Relaxed structures from a DFT study of the reaction H2(g) → H* + H* (dissociative adsorption; H goes to the Al rest atom and H to the Al adatom) at an adatom and the nearest rest atom (bare Al and bare Al) on clean AlN(0001)-2×2 with Al adatoms

They can include metastable forms, forms that only their symmetry keeps from distorting, and reference structures, such as a clean host or a free molecule. Many lattices were held, and may come from another functional. Learned potentials proposed many of the starting structures, and made any amorphous part.

A slab (51 Al, 3 B, 9 F, 11 H and 48 N atoms), relaxed in r2SCAN+rVV10 with the first 45 atoms held:
122
Lattice="10.7519 0 0 -5.3759 9.3114 0 0 0 30" pbc="T T F"
F 3.006 1.156 6
F 8.248 2.026 6
F -0.502 3.026 6
F -2.37 4.259 6
F 2.872 5.129 6
F 4.874 6.13 6
F 3.006 7.363 6
F -2.504 8.233 6
F -0.502 9.234 6
B 3.584 0 6.457
B -1.792 3.104 6.457
B 3.584 6.208 6.457
H 8.96 0 6.987
H 0.896 1.552 6.987
H 6.272 1.552 6.987
H 3.584 3.104 6.987
H 0.896 4.656 6.987
H 6.272 4.656 6.987
H -1.792 6.208 6.987
H -4.48 7.76 6.987
H 0.896 7.76 6.987
N 3.584 0 7.997
N 8.96 0 7.997
N 0.896 1.552 7.997
N 6.272 1.552 7.997
N -1.792 3.104 7.997
N 3.584 3.104 7.997
N 0.896 4.656 7.997
N 6.272 4.656 7.997
N -1.792 6.208 7.997
N 3.584 6.208 7.997
N -4.48 7.76 7.997
N 0.896 7.76 7.997
Al 1.792 0 8.585
Al 7.168 0 8.585
Al -0.896 1.552 8.585
Al 4.48 1.552 8.585
Al 1.792 3.104 8.585
Al 7.168 3.104 8.585
Al -0.896 4.656 8.585
Al 4.48 4.656 8.585
Al -3.584 6.208 8.585
Al 1.792 6.208 8.585
Al -0.896 7.76 8.585
Al 4.48 7.76 8.585
N 1.782 0.004 10.469
N -0.888 1.546 10.469
N 4.484 1.559 10.47
N 1.79 3.1 10.463
N 7.159 3.107 10.47
N 4.488 4.649 10.469
N -0.892 4.663 10.469
N 1.782 6.21 10.469
N 7.166 6.205 10.463
N -0.888 7.754 10.469
N 4.484 7.768 10.469
N 1.791 9.309 10.464
Al 8.961 0.004 11.089
Al 0.895 1.551 11.108
Al 6.274 1.554 11.088
Al 3.583 3.106 11.089
Al 8.96 3.101 11.067
Al 0.898 4.656 11.088
Al 6.272 4.654 11.105
Al -1.791 6.211 11.085
Al 3.583 6.206 11.064
Al -4.478 7.763 11.088
Al 0.896 7.759 11.105
Al -1.794 9.31 11.066
N 8.957 3.097 12.949
N 3.581 6.203 12.944
N -1.798 9.306 12.948
N 8.956 0.007 12.961
N 0.896 1.553 13.004
N 6.278 1.55 12.96
N 3.577 3.109 12.961
N 0.903 4.652 12.96
N 6.273 4.657 13.001
N -1.796 6.213 12.956
N -4.473 7.761 12.96
N 0.897 7.761 13.001
Al 7.178 0.014 13.592
Al 4.477 1.55 13.556
Al 9.84 1.555 13.597
Al 1.798 3.116 13.603
Al 7.179 3.089 13.586
Al -0.898 4.654 13.558
Al 4.462 4.658 13.582
Al -3.576 6.224 13.588
Al 1.803 6.192 13.582
Al -0.914 7.761 13.582
Al 4.479 7.758 13.558
Al -3.575 9.299 13.597
N 4.478 1.551 15.39
N -0.898 4.657 15.388
N 4.478 7.756 15.388
N 7.174 0.011 15.492
N 9.84 1.552 15.499
N 1.797 3.113 15.5
N 7.175 3.091 15.488
N 4.465 4.655 15.482
N -3.578 6.222 15.485
N 1.799 6.192 15.481
N -0.91 7.76 15.482
N -3.578 9.301 15.496
Al 6.272 4.658 15.93
Al 0.896 7.754 15.93
Al 0.894 1.551 15.966
Al 3.6 0.02 16.147
Al 6.245 1.552 16.147
Al 3.601 3.083 16.146
Al -1.779 3.132 16.158
Al 0.865 4.659 16.152
Al -1.781 6.187 16.152
Al 3.595 6.228 16.152
Al 6.241 7.757 16.152
Al 3.598 9.282 16.158
H 1.575 1.552 17.815
H 0.783 1.552 17.873
Al 4.494 1.553 17.962
Al -0.904 4.679 17.966
Al 4.473 7.736 17.966

A slab (51 Al, 3 B, 9 F, 11 H and 48 N atoms), relaxed in r2SCAN+rVV10 with the first 45 atoms held:
122
Lattice="10.7519 0 0 -5.3759 9.3114 0 0 0 30" pbc="T T F"
F 3.006 1.156 6
F 8.248 2.026 6
F -0.502 3.026 6
F -2.37 4.259 6
F 2.872 5.129 6
F 4.874 6.13 6
F 3.006 7.363 6
F -2.504 8.233 6
F -0.502 9.234 6
B 3.584 0 6.457
B -1.792 3.104 6.457
B 3.584 6.208 6.457
H 8.96 0 6.987
H 0.896 1.552 6.987
H 6.272 1.552 6.987
H 3.584 3.104 6.987
H 0.896 4.656 6.987
H 6.272 4.656 6.987
H -1.792 6.208 6.987
H -4.48 7.76 6.987
H 0.896 7.76 6.987
N 3.584 0 7.997
N 8.96 0 7.997
N 0.896 1.552 7.997
N 6.272 1.552 7.997
N -1.792 3.104 7.997
N 3.584 3.104 7.997
N 0.896 4.656 7.997
N 6.272 4.656 7.997
N -1.792 6.208 7.997
N 3.584 6.208 7.997
N -4.48 7.76 7.997
N 0.896 7.76 7.997
Al 1.792 0 8.585
Al 7.168 0 8.585
Al -0.896 1.552 8.585
Al 4.48 1.552 8.585
Al 1.792 3.104 8.585
Al 7.168 3.104 8.585
Al -0.896 4.656 8.585
Al 4.48 4.656 8.585
Al -3.584 6.208 8.585
Al 1.792 6.208 8.585
Al -0.896 7.76 8.585
Al 4.48 7.76 8.585
N 1.783 0.005 10.466
N 7.167 -0.001 10.467
N -0.889 1.544 10.464
N 4.483 1.56 10.475
N 1.793 3.1 10.462
N 7.159 3.105 10.473
N 4.486 4.645 10.471
N -0.892 4.662 10.467
N 1.781 6.21 10.47
N 7.165 6.207 10.461
N -0.888 7.757 10.471
N 4.481 7.769 10.468
Al 3.578 0 11.073
Al 8.963 0.007 11.094
Al 0.891 1.551 11.107
Al 6.272 1.553 11.093
Al -1.788 3.097 11.069
Al 3.58 3.103 11.099
Al 0.898 4.652 11.085
Al 6.272 4.656 11.1
Al -1.79 6.211 11.078
Al 3.584 6.205 11.06
Al -4.48 7.767 11.083
Al 0.897 7.759 11.104
N 8.964 3.094 12.948
N -1.794 6.217 12.946
N 3.585 6.197 12.939
N -4.478 7.768 12.95
N 3.574 -0.001 12.961
N 8.958 0.011 12.967
N 0.888 1.555 12.988
N 6.277 1.551 12.974
N 3.575 3.102 12.983
N 0.901 4.645 12.952
N 6.276 4.663 12.994
N 0.901 7.76 13.003
Al 1.777 0.003 13.609
Al 7.185 0.012 13.593
Al 4.479 1.543 13.565
Al -0.898 1.554 13.634
Al 1.774 3.1 13.619
Al 7.19 3.101 13.571
Al -0.898 4.656 13.55
Al 4.47 4.66 13.576
Al -3.574 6.239 13.571
Al 1.806 6.178 13.568
Al -0.914 7.76 13.574
Al 4.477 7.757 13.555
N 4.484 1.547 15.435
N -0.899 4.671 15.378
N 4.465 7.744 15.382
N 7.165 0.009 15.503
N 9.835 1.553 15.519
N 1.79 3.109 15.504
N 7.187 3.121 15.47
N 4.488 4.64 15.49
N -3.57 6.249 15.459
N 1.807 6.173 15.458
N -0.899 7.772 15.478
N -3.604 9.305 15.488
Al 6.303 4.694 15.916
Al 0.912 7.726 15.895
Al 3.575 3.088 16.015
Al 6.299 1.589 16.098
Al 0.859 4.652 16.146
Al -1.783 6.198 16.148
Al 6.229 7.767 16.144
Al -1.836 9.303 16.09
Al 0.879 1.548 16.227
Al -1.76 3.139 16.156
Al 3.591 6.219 16.157
Al 3.608 9.282 16.164
H 3.744 2.846 17.707
H 1.016 1.557 17.806
Al 4.611 1.331 17.949
Al -0.915 4.704 17.964
Al 4.468 7.715 17.968

A slab (51 Al, 3 B, 9 F, 11 H and 48 N atoms), relaxed in r2SCAN+rVV10 with the first 45 atoms held:
122
Lattice="10.7519 0 0 -5.3759 9.3114 0 0 0 30" pbc="T T F"
F 3.006 1.156 6
F 8.248 2.026 6
F -0.502 3.026 6
F -2.37 4.259 6
F 2.872 5.129 6
F 4.874 6.13 6
F 3.006 7.363 6
F -2.504 8.233 6
F -0.502 9.234 6
B 3.584 0 6.457
B -1.792 3.104 6.457
B 3.584 6.208 6.457
H 8.96 0 6.987
H 0.896 1.552 6.987
H 6.272 1.552 6.987
H 3.584 3.104 6.987
H 0.896 4.656 6.987
H 6.272 4.656 6.987
H -1.792 6.208 6.987
H -4.48 7.76 6.987
H 0.896 7.76 6.987
N 3.584 0 7.997
N 8.96 0 7.997
N 0.896 1.552 7.997
N 6.272 1.552 7.997
N -1.792 3.104 7.997
N 3.584 3.104 7.997
N 0.896 4.656 7.997
N 6.272 4.656 7.997
N -1.792 6.208 7.997
N 3.584 6.208 7.997
N -4.48 7.76 7.997
N 0.896 7.76 7.997
Al 1.792 0 8.585
Al 7.168 0 8.585
Al -0.896 1.552 8.585
Al 4.48 1.552 8.585
Al 1.792 3.104 8.585
Al 7.168 3.104 8.585
Al -0.896 4.656 8.585
Al 4.48 4.656 8.585
Al -3.584 6.208 8.585
Al 1.792 6.208 8.585
Al -0.896 7.76 8.585
Al 4.48 7.76 8.585
N 1.782 0.003 10.469
N -0.888 1.546 10.469
N 4.484 1.559 10.469
N 1.79 3.101 10.463
N 7.158 3.107 10.469
N 4.488 4.649 10.469
N -0.892 4.663 10.469
N 1.782 6.211 10.469
N 7.166 6.205 10.463
N -0.888 7.753 10.469
N 4.484 7.767 10.469
N 1.79 9.309 10.463
Al 8.96 0.003 11.087
Al 0.895 1.551 11.106
Al 6.274 1.554 11.087
Al 3.585 3.107 11.088
Al 8.958 3.102 11.065
Al 0.898 4.658 11.087
Al 6.271 4.655 11.107
Al -1.791 6.211 11.087
Al 3.583 6.205 11.066
Al -4.478 7.761 11.087
Al 0.895 7.758 11.106
Al -1.793 9.309 11.065
N 8.956 3.098 12.946
N 3.58 6.202 12.946
N -1.795 9.305 12.946
N 8.955 0.006 12.958
N 0.897 1.553 13.003
N 6.279 1.55 12.958
N 3.579 3.109 12.959
N 0.903 4.654 12.959
N 6.272 4.656 13.004
N -1.797 6.213 12.958
N -4.473 7.758 12.959
N 0.897 7.76 13.004
Al 7.177 0.015 13.594
Al 4.479 1.549 13.557
Al 9.837 1.554 13.587
Al 1.801 3.119 13.594
Al 7.178 3.088 13.588
Al -0.898 4.654 13.557
Al 4.461 4.658 13.588
Al -3.576 6.223 13.594
Al 1.803 6.192 13.588
Al -0.915 7.761 13.587
Al 4.479 7.758 13.557
Al -3.573 9.296 13.587
N 4.479 1.55 15.386
N -0.897 4.654 15.387
N 4.479 7.758 15.386
N 7.175 0.012 15.493
N 9.839 1.552 15.488
N 1.799 3.115 15.493
N 7.176 3.089 15.489
N 4.463 4.656 15.489
N -3.577 6.22 15.493
N 1.8 6.193 15.49
N -0.913 7.759 15.489
N -3.576 9.297 15.488
Al 0.895 1.55 15.932
Al 6.271 4.654 15.932
Al 0.894 7.758 15.932
Al 3.599 0.026 16.156
Al 6.24 1.551 16.156
Al -1.777 3.13 16.156
Al 3.6 3.076 16.155
Al 0.864 4.655 16.155
Al -1.777 6.18 16.156
Al 3.599 6.234 16.157
Al 6.24 7.759 16.155
Al 3.6 9.284 16.155
Al 4.478 1.552 17.973
Al -0.895 4.655 17.973
Al 4.48 7.761 17.973
H 0.904 1.551 20.558
H 0.881 1.52 21.301

A slab (51 Al, 3 B, 9 F, 11 H and 48 N atoms), relaxed in r2SCAN+rVV10 with the first 45 atoms held:
122
Lattice="10.7519 0 0 -5.3759 9.3114 0 0 0 30" pbc="T T F"
F 3.006 1.156 6
F 8.248 2.026 6
F -0.502 3.026 6
F -2.37 4.259 6
F 2.872 5.129 6
F 4.874 6.13 6
F 3.006 7.363 6
F -2.504 8.233 6
F -0.502 9.234 6
B 3.584 0 6.457
B -1.792 3.104 6.457
B 3.584 6.208 6.457
H 8.96 0 6.987
H 0.896 1.552 6.987
H 6.272 1.552 6.987
H 3.584 3.104 6.987
H 0.896 4.656 6.987
H 6.272 4.656 6.987
H -1.792 6.208 6.987
H -4.48 7.76 6.987
H 0.896 7.76 6.987
N 3.584 0 7.997
N 8.96 0 7.997
N 0.896 1.552 7.997
N 6.272 1.552 7.997
N -1.792 3.104 7.997
N 3.584 3.104 7.997
N 0.896 4.656 7.997
N 6.272 4.656 7.997
N -1.792 6.208 7.997
N 3.584 6.208 7.997
N -4.48 7.76 7.997
N 0.896 7.76 7.997
Al 1.792 0 8.585
Al 7.168 0 8.585
Al -0.896 1.552 8.585
Al 4.48 1.552 8.585
Al 1.792 3.104 8.585
Al 7.168 3.104 8.585
Al -0.896 4.656 8.585
Al 4.48 4.656 8.585
Al -3.584 6.208 8.585
Al 1.792 6.208 8.585
Al -0.896 7.76 8.585
Al 4.48 7.76 8.585
N 1.782 0.004 10.469
N -0.888 1.546 10.469
N 4.484 1.559 10.469
N 1.79 3.101 10.463
N 7.158 3.107 10.469
N 4.488 4.649 10.469
N -0.892 4.663 10.469
N 1.782 6.211 10.469
N 7.166 6.205 10.463
N -0.888 7.753 10.469
N 4.484 7.767 10.469
N 1.79 9.309 10.463
Al 8.96 0.003 11.087
Al 0.895 1.551 11.106
Al 6.274 1.554 11.087
Al 3.584 3.107 11.088
Al 8.958 3.102 11.065
Al 0.898 4.658 11.088
Al 6.271 4.654 11.107
Al -1.792 6.211 11.087
Al 3.582 6.205 11.066
Al -4.478 7.761 11.087
Al 0.895 7.758 11.107
Al -1.793 9.309 11.065
N 8.955 3.098 12.946
N 3.58 6.201 12.947
N -1.795 9.305 12.946
N 8.954 0.006 12.959
N 6.279 1.55 12.959
N 0.896 1.553 13.003
N 3.579 3.109 12.959
N 0.903 4.654 12.959
N 6.272 4.656 13.003
N -1.798 6.213 12.958
N -4.473 7.758 12.958
N 0.896 7.76 13.004
Al 7.176 0.014 13.594
Al 4.478 1.549 13.557
Al 9.836 1.554 13.587
Al 1.8 3.119 13.594
Al 7.178 3.088 13.588
Al -0.898 4.654 13.557
Al 4.461 4.657 13.588
Al -3.577 6.222 13.594
Al 1.802 6.192 13.588
Al -0.915 7.76 13.587
Al 4.478 7.757 13.557
Al -3.573 9.296 13.586
N 4.478 1.55 15.387
N -0.898 4.654 15.387
N 4.478 7.758 15.386
N 7.174 0.011 15.494
N 9.839 1.552 15.489
N 1.798 3.116 15.493
N 7.175 3.089 15.49
N 4.463 4.655 15.49
N -3.578 6.22 15.493
N 1.799 6.193 15.49
N -0.914 7.759 15.488
N -3.577 9.297 15.487
Al 0.894 1.549 15.932
Al 6.27 4.654 15.935
Al 0.893 7.758 15.934
Al 3.597 0.025 16.155
Al 6.239 1.551 16.156
Al -1.778 3.13 16.156
Al 3.598 3.075 16.156
Al 0.863 4.655 16.155
Al -1.778 6.181 16.156
Al 3.599 6.234 16.156
Al 6.24 7.76 16.155
Al 3.599 9.284 16.155
Al 4.478 1.55 17.973
Al -0.897 4.656 17.972
Al 4.481 7.76 17.972
H -3.428 8.802 20.024
H -3.39 8.755 20.767

A slab (51 Al, 3 B, 9 F, 11 H and 48 N atoms), relaxed in r2SCAN+rVV10 with the first 45 atoms held:
122
Lattice="10.7519 0 0 -5.3759 9.3114 0 0 0 30" pbc="T T F"
F 3.006 1.156 6
F 8.248 2.026 6
F -0.502 3.026 6
F -2.37 4.259 6
F 2.872 5.129 6
F 4.874 6.13 6
F 3.006 7.363 6
F -2.504 8.233 6
F -0.502 9.234 6
B 3.584 0 6.457
B -1.792 3.104 6.457
B 3.584 6.208 6.457
H 8.96 0 6.987
H 0.896 1.552 6.987
H 6.272 1.552 6.987
H 3.584 3.104 6.987
H 0.896 4.656 6.987
H 6.272 4.656 6.987
H -1.792 6.208 6.987
H -4.48 7.76 6.987
H 0.896 7.76 6.987
N 3.584 0 7.997
N 8.96 0 7.997
N 0.896 1.552 7.997
N 6.272 1.552 7.997
N -1.792 3.104 7.997
N 3.584 3.104 7.997
N 0.896 4.656 7.997
N 6.272 4.656 7.997
N -1.792 6.208 7.997
N 3.584 6.208 7.997
N -4.48 7.76 7.997
N 0.896 7.76 7.997
Al 1.792 0 8.585
Al 7.168 0 8.585
Al -0.896 1.552 8.585
Al 4.48 1.552 8.585
Al 1.792 3.104 8.585
Al 7.168 3.104 8.585
Al -0.896 4.656 8.585
Al 4.48 4.656 8.585
Al -3.584 6.208 8.585
Al 1.792 6.208 8.585
Al -0.896 7.76 8.585
Al 4.48 7.76 8.585
N 1.783 0.003 10.469
N -0.887 1.545 10.469
N 4.484 1.559 10.469
N 1.79 3.101 10.463
N 7.158 3.107 10.469
N 4.489 4.649 10.469
N -0.892 4.663 10.469
N 1.782 6.211 10.469
N 7.167 6.204 10.463
N -0.887 7.753 10.469
N 4.484 7.767 10.469
N 1.79 9.308 10.463
Al 8.96 0.003 11.087
Al 0.896 1.55 11.107
Al 6.274 1.554 11.087
Al 3.585 3.107 11.088
Al 8.959 3.101 11.066
Al 0.898 4.657 11.088
Al 6.272 4.654 11.107
Al -1.791 6.21 11.088
Al 3.583 6.205 11.066
Al -4.478 7.761 11.087
Al 0.896 7.758 11.107
Al -1.793 9.309 11.066
N 8.957 3.097 12.947
N 3.581 6.201 12.947
N -1.795 9.304 12.947
N 8.955 0.005 12.959
N 6.28 1.549 12.959
N 0.897 1.552 13.004
N 3.579 3.109 12.959
N 0.903 4.654 12.959
N 6.272 4.656 13.004
N -1.797 6.212 12.96
N -4.472 7.757 12.959
N 0.897 7.759 13.004
Al 7.177 0.014 13.594
Al 4.479 1.549 13.557
Al 9.837 1.553 13.588
Al 1.801 3.118 13.594
Al 7.179 3.087 13.588
Al -0.897 4.653 13.558
Al 4.461 4.657 13.589
Al -3.576 6.222 13.595
Al 1.803 6.191 13.589
Al -0.914 7.76 13.588
Al 4.479 7.757 13.557
Al -3.572 9.295 13.587
N 4.48 1.549 15.387
N -0.896 4.653 15.388
N 4.48 7.757 15.387
N 7.176 0.011 15.494
N 9.84 1.55 15.489
N 1.799 3.115 15.494
N 7.176 3.088 15.489
N 4.464 4.655 15.49
N -3.576 6.218 15.494
N 1.8 6.192 15.491
N -0.912 7.757 15.489
N -3.575 9.295 15.488
Al 0.895 1.548 15.934
Al 6.271 4.653 15.934
Al 0.895 7.757 15.935
Al 3.6 0.025 16.157
Al 6.241 1.55 16.156
Al -1.777 3.128 16.156
Al 3.6 3.075 16.155
Al 0.864 4.654 16.157
Al -1.776 6.178 16.158
Al 3.6 6.233 16.157
Al 6.241 7.758 16.156
Al 3.6 9.283 16.157
Al 4.48 1.552 17.972
Al -0.895 4.65 17.975
Al 4.482 7.76 17.974
H 0.218 0.326 21.571
H -5.313 9.216 22.164
